Relaxed structures from a DFT study of As on Ga's site at the Ga core of the Frank partial of vacancy type in GaAs (F-43m)

They can include metastable forms and reference structures, such as a clean host or a free molecule. Learned potentials proposed many of the starting structures, and made any amorphous part.

The defect in the dipole's cell (As309Ga307, charge +2), relaxed in r2SCAN:
616
Lattice="21.3215 -21.2769 -1.8854 20.0624 21.2769 1.9412 0 0 16.0337" pbc="T T T"
As 23.97 -11.877 0.049
Ga 26.289 -11.048 0.027
As 26.291 -8.588 0.032
Ga 28.537 -7.626 0.006
As 33.069 -7.458 0.03
Ga 7.865 -6.637 0.042
As 28.51 -5.212 0.022
Ga 24.009 -4.554 0.039
As 7.916 -4.17 0.031
Ga 30.557 -3.902 0.034
As 35.277 -3.732 0.048
Ga 10.28 -3.616 -0.033
Ga 3.352 -2.957 0.029
As 24.104 -2.117 0.035
Ga 29.558 -1.711 0.008
Ga 26.358 -1.232 0.008
As 3.492 -0.473 0.041
As 19.107 -18.341 0.088
Ga 21.498 -17.579 0.092
As 21.584 -15.117 0.071
Ga 23.943 -14.341 0.058
Ga 16.954 -14.095 0.076
As 17.003 -11.633 0.069
Ga 19.351 -10.948 0.064
Ga 12.433 -10.399 0.076
As 19.381 -8.499 0.061
As 12.448 -7.947 0.089
Ga 21.703 -7.758 0.052
Ga 14.817 -7.389 0.058
Ga 35.271 -6.264 0.051
As 21.71 -5.311 0.052
As 14.851 -4.958 0.061
Ga 17.196 -4.328 0.066
Ga 37.637 -2.85 0.055
As 17.252 -1.909 0.088
Ga 19.564 -1.173 0.067
Ga 12.706 -0.595 0.093
As 37.694 -0.352 0.053
Ga 14.963 2.117 0.215
As 12.609 1.736 0.867
Ga 9.471 7.561 1.784
As 7.359 6.178 1.937
As 14.091 7.653 1.922
As 9.533 10.022 1.874
As 16.304 11.027 1.948
Ga 11.683 11.326 1.91
Ga 27.46 -14.298 2.033
As 27.473 -11.794 2.038
Ga 29.686 -10.636 2.014
As 29.761 -8.169 2.028
Ga 25.152 -7.775 2.039
Ga 31.891 -6.803 2.039
As 25.153 -5.32 2.041
Ga 27.409 -4.401 2.027
As 31.892 -4.282 2.036
As 4.504 -3.835 2.031
Ga 6.894 -3.166 2.033
Ga 34.051 -2.945 2.046
As 27.727 -1.96 2.025
Ga 22.997 -1.255 2.04
As 7.17 -0.654 2.022
Ga 4.81 0.315 2.019
Ga 38.946 0.458 2.05
Ga 31.872 1.039 1.975
Ga 25.312 1.989 1.966
As 4.968 2.816 2.009
As 32.164 3.5 2.005
Ga 7.376 3.602 2.016
Ga 34.563 4.045 2.019
As 25.283 4.381 2.017
As 18.535 4.526 2.042
Ga 27.62 4.917 1.963
Ga 20.815 5.313 2.021
As 34.654 6.525 2.009
As 27.736 7.348 2.018
As 20.84 7.748 1.991
Ga 30.109 7.873 1.996
Ga 23.149 8.491 1.992
Ga 16.333 8.586 1.961
As 30.125 10.325 1.998
As 23.185 10.93 1.981
Ga 25.524 11.608 1.987
Ga 18.608 11.869 1.962
As 25.563 14.053 1.977
As 18.634 14.325 1.953
Ga 20.974 15.107 1.964
As 21.041 17.565 1.957
As 22.68 -18.408 2.1
Ga 17.952 -17.484 2.091
As 25.118 -15.151 2.065
As 18.066 -15.007 2.079
Ga 20.431 -14.275 2.076
As 20.482 -11.813 2.067
As 13.541 -11.342 2.07
Ga 22.819 -11.048 2.055
Ga 15.899 -10.719 2.073
As 22.843 -8.588 2.053
As 15.922 -8.269 2.073
As 8.96 -7.564 2.054
Ga 18.271 -7.625 2.066
Ga 11.311 -6.96 2.063
As 18.298 -5.187 2.071
As 11.327 -4.478 2.069
Ga 20.611 -4.457 2.059
Ga 13.736 -4.113 2.065
As 20.693 -2.018 2.062
As 13.711 -1.719 2.073
Ga 16.087 -1.075 2.079
As 34.037 -0.3 2.054
As 23.018 1.174 2.06
As 16.263 1.316 2.092
Ga 18.526 2.097 2.061
Ga 13.993 5.26 2.125
As 11.57 4.742 2.535
As 12.75 1.498 3.384
As 10.849 6.879 3.66
Ga 12.895 8.275 3.904
As 12.89 10.709 3.921
As 15.146 14.25 3.942
As 17.499 17.6 3.947
As 19.962 20.877 3.948
Ga 26.278 -11.046 4.044
As 26.287 -8.582 4.045
As 12.451 -7.935 4.043
Ga 28.521 -7.593 4.026
As 33.076 -7.475 4.041
As 28.512 -5.185 4.035
Ga 24.022 -4.547 4.049
Ga 30.579 -3.892 4.042
As 35.279 -3.735 4.047
Ga 3.353 -2.96 4.027
Ga 29.473 -1.739 4.026
As 3.498 -0.477 3.999
Ga 1.159 0.396 3.994
As 30.497 0.488 4.046
Ga 35.357 0.529 4.033
Ga 21.859 2.029 4.046
Ga 15.045 2.112 4.026
As 8.555 2.61 4.044
As 35.625 3.055 4.027
Ga 3.751 3.648 3.995
As 21.904 4.459 4.036
Ga 31.182 4.475 4.043
Ga 24.196 5.215 4.037
Ga 17.427 5.351 4.044
As 31.195 6.932 4.016
Ga 33.577 7.476 4.018
As 24.265 7.636 4
As 17.435 7.782 3.985
Ga 26.603 8.283 3.985
Ga 19.727 8.593 3.996
As 26.644 10.712 3.985
As 19.745 11.039 3.974
Ga 29.017 11.257 3.998
Ga 15.127 11.77 3.951
Ga 22.069 11.803 3.981
As 22.118 14.257 3.971
Ga 24.472 14.97 3.982
Ga 17.464 15.13 3.955
Ga 19.87 18.4 3.956
As 19.11 -18.342 4.1
Ga 21.5 -17.583 4.105
As 21.583 -15.119 4.084
Ga 23.941 -14.344 4.073
Ga 16.956 -14.099 4.081
As 23.964 -11.879 4.062
As 17.005 -11.636 4.074
Ga 19.353 -10.947 4.071
Ga 12.441 -10.386 4.059
As 19.385 -8.496 4.068
Ga 21.709 -7.755 4.058
Ga 14.816 -7.368 4.083
Ga 7.858 -6.633 4.058
Ga 35.274 -6.269 4.056
As 21.719 -5.305 4.06
As 14.841 -4.932 4.092
Ga 17.192 -4.325 4.075
As 7.901 -4.163 4.062
Ga 37.638 -2.85 4.061
As 24.107 -2.098 4.054
As 17.25 -1.906 4.065
Ga 26.391 -1.279 4.051
Ga 19.56 -1.166 4.054
Ga 12.711 -0.787 4.133
As 37.699 -0.352 4.052
Ga 8.246 0.109 4.146
As 26.378 1.149 4.062
As 19.568 1.264 4.09
As 28.751 4.14 4.063
As 15.169 4.505 4.086
Ga 10.27 -3.641 4.175
Ga 11.028 3.088 4.25
As 10.354 -1.223 4.814
As 28.59 1.846 4.834
Ga 9.559 7.315 5.785
As 9.598 9.867 5.831
As 7.347 6.14 5.899
As 13.992 7.523 5.937
Ga 11.684 11.3 5.924
Ga 27.494 -14.319 6.046
As 27.488 -11.811 6.035
Ga 29.716 -10.682 5.955
As 29.774 -8.2 6.004
Ga 31.891 -6.805 6.037
Ga 27.411 -4.411 6.046
As 31.897 -4.281 6.048
As 4.468 -3.85 6.04
As 34.111 -0.332 6.038
Ga 4.664 0.335 6.029
Ga 31.952 0.917 6.049
As 22.944 1.164 6.045
As 4.952 2.817 5.998
As 32.178 3.431 6.043
Ga 7.376 3.593 6.016
Ga 34.566 4.036 6.035
As 25.316 4.368 6.033
Ga 20.796 5.302 6.043
As 34.654 6.519 6.027
As 27.716 7.468 6.009
As 20.852 7.741 5.997
Ga 30.113 7.896 6.021
Ga 16.245 8.517 5.979
Ga 23.157 8.494 6.004
As 30.134 10.343 6.006
As 23.185 10.93 5.988
As 16.28 10.98 5.961
Ga 25.529 11.59 5.995
Ga 18.587 11.846 5.974
As 25.562 14.04 5.989
As 18.624 14.308 5.962
Ga 20.967 15.098 5.971
As 21.04 17.56 5.961
As 22.692 -18.407 6.113
Ga 17.948 -17.483 6.101
As 25.137 -15.152 6.074
As 18.063 -15.006 6.089
Ga 20.426 -14.275 6.085
As 20.479 -11.812 6.076
As 13.542 -11.306 6.077
Ga 22.814 -11.047 6.066
Ga 15.905 -10.723 6.079
As 22.84 -8.587 6.063
As 15.928 -8.28 6.075
Ga 25.149 -7.774 6.05
As 8.975 -7.57 6.06
Ga 18.272 -7.626 6.074
Ga 11.361 -7.088 6.076
As 25.151 -5.319 6.054
As 18.294 -5.191 6.075
As 11.413 -4.662 6.082
Ga 20.606 -4.462 6.065
Ga 13.748 -4.009 6.099
Ga 6.836 -3.167 6.063
Ga 34.07 -2.965 6.053
As 20.661 -2.025 6.067
As 27.741 -1.972 6.056
As 13.859 -1.566 6.141
Ga 22.968 -1.266 6.059
Ga 16.208 -1.032 6.086
As 6.923 -0.639 6.082
Ga 38.956 0.456 6.057
As 16.062 1.37 6.132
Ga 25.199 1.957 6.071
Ga 18.39 2.113 6.078
As 18.503 4.538 6.069
Ga 13.894 5.074 6.072
Ga 27.627 5.081 6.055
As 12.11 3.426 6.383
As 10.384 -1.187 7.34
Ga 28.599 1.848 7.54
As 10.705 6.855 7.842
Ga 12.828 8.196 7.935
As 12.873 10.659 7.934
Ga 26.289 -11.05 8.044
As 26.292 -8.59 8.048
Ga 28.54 -7.633 8.024
As 33.07 -7.461 8.049
As 28.517 -5.22 8.04
As 7.917 -4.169 8.047
Ga 10.28 -3.616 7.984
Ga 3.353 -2.958 8.046
Ga 8.333 0.205 7.963
Ga 1.158 0.398 8.033
As 30.533 0.474 8.021
As 26.365 1.126 8.033
As 8.585 2.817 8.044
As 35.625 3.051 8.041
Ga 3.771 3.648 8.004
As 28.758 4.173 8.014
As 21.912 4.455 8.041
Ga 31.161 4.512 8.028
Ga 24.201 5.216 8.032
As 31.22 6.96 8.022
Ga 33.587 7.51 8.027
As 24.264 7.636 8.014
As 17.443 7.782 7.981
Ga 26.602 8.282 8.037
Ga 19.734 8.59 7.992
As 26.64 10.71 8.01
As 19.745 11.035 7.98
Ga 29.011 11.255 8.01
Ga 15.107 11.755 7.956
Ga 22.068 11.798 7.99
As 15.14 14.243 7.951
As 22.109 14.25 7.979
Ga 24.459 14.959 7.986
Ga 17.461 15.128 7.963
As 17.502 17.6 7.954
Ga 19.877 18.403 7.964
As 19.988 20.88 7.954
As 19.108 -18.341 8.107
Ga 21.497 -17.579 8.109
As 21.584 -15.117 8.088
Ga 23.943 -14.341 8.075
Ga 16.955 -14.094 8.093
As 23.97 -11.878 8.065
As 17.005 -11.631 8.086
Ga 19.352 -10.947 8.081
Ga 12.435 -10.394 8.095
As 19.381 -8.498 8.078
As 12.45 -7.942 8.105
Ga 21.703 -7.759 8.069
Ga 14.819 -7.385 8.075
Ga 7.865 -6.636 8.059
Ga 35.273 -6.266 8.067
As 21.708 -5.312 8.069
As 14.851 -4.955 8.076
Ga 24.008 -4.558 8.059
Ga 17.196 -4.326 8.082
Ga 30.567 -3.909 8.051
As 35.28 -3.734 8.066
Ga 37.64 -2.85 8.07
As 24.091 -2.119 8.058
As 17.25 -1.908 8.104
Ga 29.527 -1.736 8.077
Ga 26.355 -1.266 8.055
Ga 19.561 -1.172 8.086
Ga 12.705 -0.594 8.11
As 3.493 -0.473 8.058
As 37.7 -0.353 8.06
Ga 35.356 0.524 8.06
As 19.573 1.259 8.05
Ga 21.864 2.024 8.06
As 15.11 4.521 8.116
Ga 17.382 5.353 8.079
Ga 14.959 2.118 8.232
Ga 10.73 4.347 8.158
As 12.606 1.737 8.888
Ga 9.471 7.559 9.801
As 14.091 7.653 9.94
As 9.533 10.02 9.891
Ga 11.683 11.323 9.928
Ga 29.686 -10.636 10.031
As 29.761 -8.17 10.049
Ga 27.408 -4.403 10.04
As 4.505 -3.836 10.049
Ga 6.894 -3.167 10.05
As 27.73 -1.965 10.043
As 7.171 -0.654 10.039
As 34.058 -0.301 10.049
Ga 4.81 0.315 10.037
As 4.969 2.816 10.026
As 32.165 3.491 10.042
Ga 7.377 3.601 10.034
Ga 34.557 4.045 10.041
As 25.295 4.37 10.038
Ga 20.815 5.312 10.046
As 7.359 6.178 9.954
As 34.657 6.528 10.031
As 27.729 7.374 10.021
As 20.841 7.748 10.009
Ga 30.107 7.882 10.031
Ga 23.15 8.493 10.017
Ga 16.333 8.585 9.979
As 30.128 10.332 10.016
As 23.185 10.931 9.998
As 16.304 11.027 9.966
Ga 25.524 11.609 10.005
Ga 18.608 11.868 9.98
As 25.563 14.054 9.993
As 18.634 14.324 9.971
Ga 20.974 15.107 9.982
As 21.042 17.565 9.974
As 22.679 -18.408 10.118
Ga 17.944 -17.484 10.109
As 25.118 -15.151 10.083
As 18.066 -15.008 10.096
Ga 20.429 -14.276 10.093
Ga 27.459 -14.298 10.05
As 20.481 -11.814 10.084
As 27.473 -11.795 10.056
As 13.552 -11.327 10.087
Ga 22.818 -11.049 10.072
Ga 15.906 -10.71 10.09
As 22.842 -8.59 10.069
As 15.926 -8.262 10.09
Ga 25.151 -7.778 10.056
As 8.961 -7.561 10.07
Ga 18.273 -7.621 10.083
Ga 11.311 -6.957 10.08
Ga 31.891 -6.802 10.057
As 25.152 -5.323 10.058
As 18.297 -5.185 10.087
As 11.327 -4.476 10.085
Ga 20.61 -4.457 10.077
As 31.893 -4.283 10.059
Ga 13.737 -4.112 10.083
Ga 34.054 -2.941 10.063
As 20.69 -2.019 10.079
As 13.711 -1.718 10.091
Ga 22.992 -1.253 10.071
Ga 16.086 -1.074 10.097
Ga 38.947 0.458 10.065
Ga 31.887 1.016 10.053
As 22.989 1.176 10.06
As 16.262 1.316 10.107
Ga 25.282 1.969 10.072
Ga 18.526 2.097 10.078
As 18.534 4.526 10.06
Ga 27.63 4.951 10.059
Ga 13.992 5.26 10.143
As 11.57 4.741 10.553
As 12.753 1.498 11.404
As 10.848 6.878 11.678
Ga 12.894 8.275 11.922
As 12.89 10.709 11.94
Ga 28.513 -7.594 12.044
Ga 3.352 -2.96 12.044
Ga 29.559 -1.704 12.048
As 3.496 -0.477 12.016
Ga 1.156 0.396 12.012
As 30.537 0.502 12.046
Ga 35.359 0.526 12.05
Ga 15.049 2.112 12.045
As 35.62 3.055 12.048
Ga 3.75 3.648 12.012
As 31.217 6.951 12.035
Ga 33.583 7.495 12.036
As 24.269 7.63 12.016
As 17.436 7.781 12.003
Ga 26.606 8.287 12.007
Ga 19.729 8.591 12.015
As 26.643 10.716 12.002
As 19.746 11.038 11.992
Ga 29.017 11.261 12.016
Ga 15.127 11.77 11.968
Ga 22.07 11.803 12
As 15.146 14.25 11.959
As 22.118 14.257 11.989
Ga 24.473 14.968 12
Ga 17.464 15.13 11.972
As 17.5 17.6 11.964
Ga 19.87 18.4 11.973
As 19.962 20.877 11.963
As 19.106 -18.342 12.117
Ga 21.497 -17.583 12.123
As 21.581 -15.12 12.101
Ga 23.939 -14.346 12.09
Ga 16.953 -14.1 12.098
As 23.962 -11.881 12.079
As 17.005 -11.637 12.091
Ga 26.276 -11.049 12.061
Ga 19.352 -10.949 12.088
Ga 12.441 -10.382 12.075
As 26.282 -8.587 12.063
As 19.383 -8.5 12.085
As 12.452 -7.931 12.061
Ga 21.705 -7.76 12.076
As 33.075 -7.473 12.059
Ga 14.817 -7.366 12.1
Ga 7.858 -6.633 12.075
Ga 35.273 -6.266 12.073
As 21.714 -5.313 12.077
As 28.496 -5.191 12.054
As 14.842 -4.931 12.11
Ga 24.013 -4.555 12.065
Ga 17.192 -4.324 12.092
As 7.902 -4.163 12.079
Ga 30.554 -3.899 12.056
As 35.278 -3.735 12.064
Ga 37.637 -2.849 12.078
As 24.11 -2.118 12.07
As 17.249 -1.905 12.082
Ga 19.56 -1.167 12.073
Ga 26.368 -1.233 12.065
As 37.702 -0.352 12.065
As 26.406 1.148 12.058
As 19.566 1.264 12.107
Ga 21.858 2.024 12.069
As 8.556 2.609 12.062
As 28.741 4.123 12.056
As 15.17 4.504 12.104
As 21.911 4.456 12.052
Ga 31.127 4.5 12.056
Ga 24.209 5.205 12.062
Ga 17.427 5.349 12.063
Ga 10.27 -3.641 12.193
Ga 12.711 -0.787 12.151
Ga 8.246 0.109 12.164
Ga 11.03 3.088 12.269
As 10.354 -1.223 12.831
Ga 28.619 1.832 12.795
Ga 9.557 7.318 13.802
As 9.598 9.869 13.849
As 7.347 6.141 13.916
Ga 11.683 11.302 13.941
Ga 29.715 -10.678 13.973
As 29.772 -8.195 14.02
Ga 4.663 0.336 14.046
Ga 31.951 0.886 14.04
Ga 25.218 1.921 14.043
As 4.952 2.817 14.015
As 32.158 3.423 14.041
Ga 7.377 3.594 14.033
Ga 34.534 4.036 14.047
As 25.341 4.346 14.039
Ga 27.664 5.073 14.031
As 34.654 6.519 14.04
As 13.992 7.523 13.955
As 27.713 7.465 14.028
As 20.855 7.738 14.015
Ga 30.107 7.901 14.027
Ga 16.245 8.517 13.996
Ga 23.162 8.492 14.017
As 30.135 10.347 14.022
As 23.187 10.928 14.006
As 16.279 10.981 13.978
Ga 25.531 11.585 14.016
Ga 18.587 11.847 13.991
As 25.563 14.037 14.008
As 18.624 14.309 13.98
Ga 20.966 15.099 13.988
As 21.04 17.56 13.979
As 22.691 -18.407 14.13
Ga 17.942 -17.484 14.117
As 25.136 -15.152 14.091
As 18.061 -15.007 14.106
Ga 20.424 -14.276 14.102
Ga 27.494 -14.318 14.063
As 20.478 -11.813 14.093
As 27.488 -11.81 14.052
As 13.541 -11.308 14.093
Ga 22.814 -11.047 14.083
Ga 15.904 -10.724 14.094
As 22.84 -8.587 14.08
As 15.927 -8.282 14.092
Ga 25.149 -7.772 14.068
As 8.974 -7.571 14.078
Ga 18.272 -7.627 14.09
Ga 11.36 -7.089 14.093
Ga 31.888 -6.795 14.054
As 25.152 -5.318 14.07
As 18.294 -5.193 14.093
As 11.413 -4.663 14.1
Ga 20.606 -4.463 14.081
Ga 27.406 -4.389 14.062
As 31.89 -4.273 14.061
Ga 13.749 -4.01 14.117
As 4.468 -3.85 14.058
Ga 6.836 -3.167 14.08
Ga 34.069 -2.954 14.069
As 20.665 -2.028 14.083
As 27.751 -1.956 14.063
Ga 22.972 -1.262 14.068
Ga 16.209 -1.033 14.104
As 6.922 -0.639 14.1
As 34.126 -0.334 14.06
Ga 38.949 0.456 14.076
As 22.949 1.165 14.066
Ga 18.399 2.111 14.1
As 18.507 4.537 14.087
Ga 13.896 5.074 14.09
Ga 20.801 5.298 14.057
As 13.86 -1.567 14.158
As 16.068 1.369 14.152
As 12.111 3.427 14.403
Ga 28.624 1.828 15.264
As 10.384 -1.187 15.358
As 10.705 6.858 15.858
Ga 8.332 0.205 15.979
As 30.532 0.497 16.029
As 26.417 1.149 16.025
Ga 3.771 3.649 16.02
As 28.744 4.118 16.008
Ga 31.128 4.507 16.018
Ga 24.21 5.208 16.011
As 31.217 6.955 16.027
Ga 33.581 7.508 16.036
As 24.267 7.631 16.028
As 17.444 7.782 15.997
Ga 12.828 8.197 15.952
Ga 19.735 8.59 16.006
As 12.873 10.661 15.951
As 26.642 10.701 16.034
As 19.746 11.035 15.996
Ga 29.011 11.254 16.025
Ga 15.107 11.757 15.973
Ga 22.068 11.798 16.005
As 15.139 14.245 15.967
As 22.109 14.25 15.996
Ga 24.459 14.959 16.003
Ga 17.46 15.13 15.979
As 17.5 17.602 15.972
Ga 19.875 18.403 15.981
As 19.983 20.881 15.973
Ga 1.156 0.398 16.05
Ga 35.347 0.525 16.075
As 19.585 1.258 16.077
Ga 21.88 2.021 16.075
As 8.586 2.817 16.061
As 35.618 3.051 16.051
As 15.112 4.521 16.133
As 21.919 4.453 16.057
Ga 17.384 5.353 16.095
Ga 26.608 8.269 16.051
Ga 10.729 4.35 16.176
